Relaxed structures from a DFT study of the gas-phase ligand exchange Hf(CH3O)4 + Al(CH3)3 → Hf(CH3O)3(CH3) + Al(CH3O)(CH3)2

They can include metastable forms and fragments. Learned potentials proposed many of the starting structures.

A free molecule (4 C, 12 H, 1 Hf and 3 O atoms, singlet), relaxed in ωB97X-D3(BJ):
20
pbc="F F F"
Hf -0.053 -0.21 0.123
C -0.54 -2.102 1.21
H -1.245 -2.731 0.638
H 0.364 -2.71 1.395
H -1.004 -1.9 2.192
C 1.333 -1.021 -2.781
H 1.411 -2.111 -2.942
H 2.35 -0.592 -2.834
H 0.736 -0.594 -3.606
O 0.742 -0.75 -1.547
C 2.057 1.538 1.997
H 1.589 2.501 2.272
H 2.972 1.753 1.417
H 2.353 1.022 2.927
O 1.174 0.75 1.259
C -2.884 1.456 -0.353
H -3.048 1.588 -1.437
H -3.768 0.948 0.07
H -2.809 2.457 0.109
O -1.73 0.71 -0.111

The products' complex (1 Al, 7 C, 21 H, 1 Hf and 4 O atoms, singlet), relaxed in ωB97X-D3(BJ):
34
pbc="F F F"
Hf -0.92 -0.445 0.384
C 1.293 -1.914 -1.516
H 2.143 -2.385 -0.995
H 0.47 -2.641 -1.585
H 1.61 -1.632 -2.534
O 0.855 -0.768 -0.805
C 0.213 2.55 1.034
H 0.938 2.631 1.861
H 0.39 3.374 0.323
H -0.804 2.64 1.442
O 0.353 1.3 0.38
C -3.568 1.433 1.051
H -3.926 1.395 2.095
H -4.375 1.051 0.399
H -3.393 2.493 0.789
O -2.406 0.681 0.903
C -2.589 -2.664 -1.424
H -3.59 -2.224 -1.585
H -2.723 -3.656 -0.959
H -2.119 -2.812 -2.415
O -1.805 -1.846 -0.614
Al 1.857 0.738 -0.507
C 3.32 0.379 0.744
H 2.976 -0.204 1.617
H 3.774 1.308 1.131
H 4.14 -0.193 0.274
C 2.159 1.756 -2.153
H 2.91 1.273 -2.802
H 1.239 1.875 -2.752
H 2.543 2.771 -1.942
C -0.327 -1.434 2.284
H 0.108 -0.702 2.988
H -1.182 -1.915 2.788
H 0.436 -2.212 2.102

The products' complex (1 Al, 7 C, 21 H, 1 Hf and 4 O atoms, singlet), relaxed in ωB97X-D3(BJ):
34
pbc="F F F"
Hf -1.019 -0.365 -0.156
C -3.004 -1.017 2.415
H -3.37 -2.057 2.486
H -3.88 -0.356 2.284
H -2.524 -0.758 3.377
O -2.111 -0.882 1.356
C 0.947 -1.114 2.341
H 1.382 -0.431 3.09
H -0.004 -1.509 2.726
H 1.644 -1.954 2.179
O 0.719 -0.425 1.124
C 0.693 1.542 -2.182
H 1.35 1.023 -2.9
H 1.103 2.547 -1.984
H -0.308 1.645 -2.626
O 0.603 0.803 -0.976
C -3.23 1.526 -1.742
H -4.052 1.691 -1.022
H -3.664 1.092 -2.66
H -2.801 2.512 -2
O -2.26 0.68 -1.21
Al 2.002 0.46 0.157
C 2.62 2.08 1.069
H 3.282 1.845 1.922
H 3.204 2.732 0.397
H 1.785 2.685 1.464
C -0.792 -2.251 -1.308
H -0.181 -2.983 -0.748
H -0.284 -2.067 -2.272
H -1.763 -2.726 -1.527
C 3.276 -0.794 -0.642
H 2.762 -1.65 -1.114
H 3.898 -0.318 -1.421
H 3.979 -1.208 0.104

An intermediate (1 Al, 7 C, 21 H, 1 Hf and 4 O atoms, singlet), relaxed in ωB97X-D3(BJ):
34
pbc="F F F"
Hf 1.076 0.11 -0.007
C 2.601 -1.8 -2.219
H 2.818 -1.361 -3.209
H 1.886 -2.631 -2.361
H 3.539 -2.221 -1.817
O 2.081 -0.837 -1.356
C -1.097 2.458 -0.405
H -1.651 2.683 0.521
H -1.738 2.683 -1.272
H -0.191 3.08 -0.444
O -0.73 1.084 -0.43
C 2.922 2.843 0.184
H 3.357 2.883 1.199
H 2.436 3.815 -0.016
H 3.747 2.719 -0.541
O 2.005 1.8 0.077
C 1.098 -1.308 2.958
H 0.732 -0.671 3.782
H 2.062 -1.749 3.265
H 0.371 -2.129 2.813
O 1.246 -0.562 1.789
Al -1.945 -0.305 -0.226
C -3.18 -0.305 -1.751
H -3.841 0.58 -1.748
H -2.65 -0.311 -2.72
H -3.844 -1.188 -1.741
C -2.625 -0.197 1.617
H -3.264 0.689 1.782
H -1.807 -0.147 2.357
H -3.24 -1.076 1.879
C -0.606 -1.833 -0.45
H -1.431 -2.53 -0.199
H -0.349 -2.051 -1.499
H 0.212 -2.213 0.187

An intermediate (1 Al, 7 C, 21 H, 1 Hf and 4 O atoms, singlet), relaxed in ωB97X-D3(BJ):
34
pbc="F F F"
Hf 0.422 0.652 0.755
C 2.025 -0.836 -1.609
H 1.791 -0.417 -2.602
H 2.295 -1.898 -1.722
H 2.872 -0.285 -1.176
O 0.895 -0.721 -0.754
C -1.717 2.944 -0.236
H -1.923 3.746 0.494
H -2.638 2.347 -0.366
H -1.475 3.414 -1.205
O -0.661 2.143 0.198
C 3.421 2.022 0.94
H 3.338 3.102 0.721
H 4.219 1.605 0.298
H 3.736 1.907 1.992
O 2.211 1.374 0.708
C -0.24 -0.298 3.84
H -0.444 0.564 4.5
H 0.493 -0.951 4.346
H -1.18 -0.867 3.719
O 0.248 0.127 2.606
Al -0.791 -1.359 -1.199
C -0.727 -3.317 -1.319
H -0.3 -3.779 -0.412
H -1.733 -3.752 -1.459
H -0.12 -3.66 -2.175
C -1.72 -0.825 0.541
H -2.003 0.15 0.975
H -1.541 -1.526 1.372
H -2.674 -1.153 0.082
C -1.418 -0.282 -2.722
H -1.329 0.801 -2.527
H -0.855 -0.491 -3.649
H -2.48 -0.479 -2.954
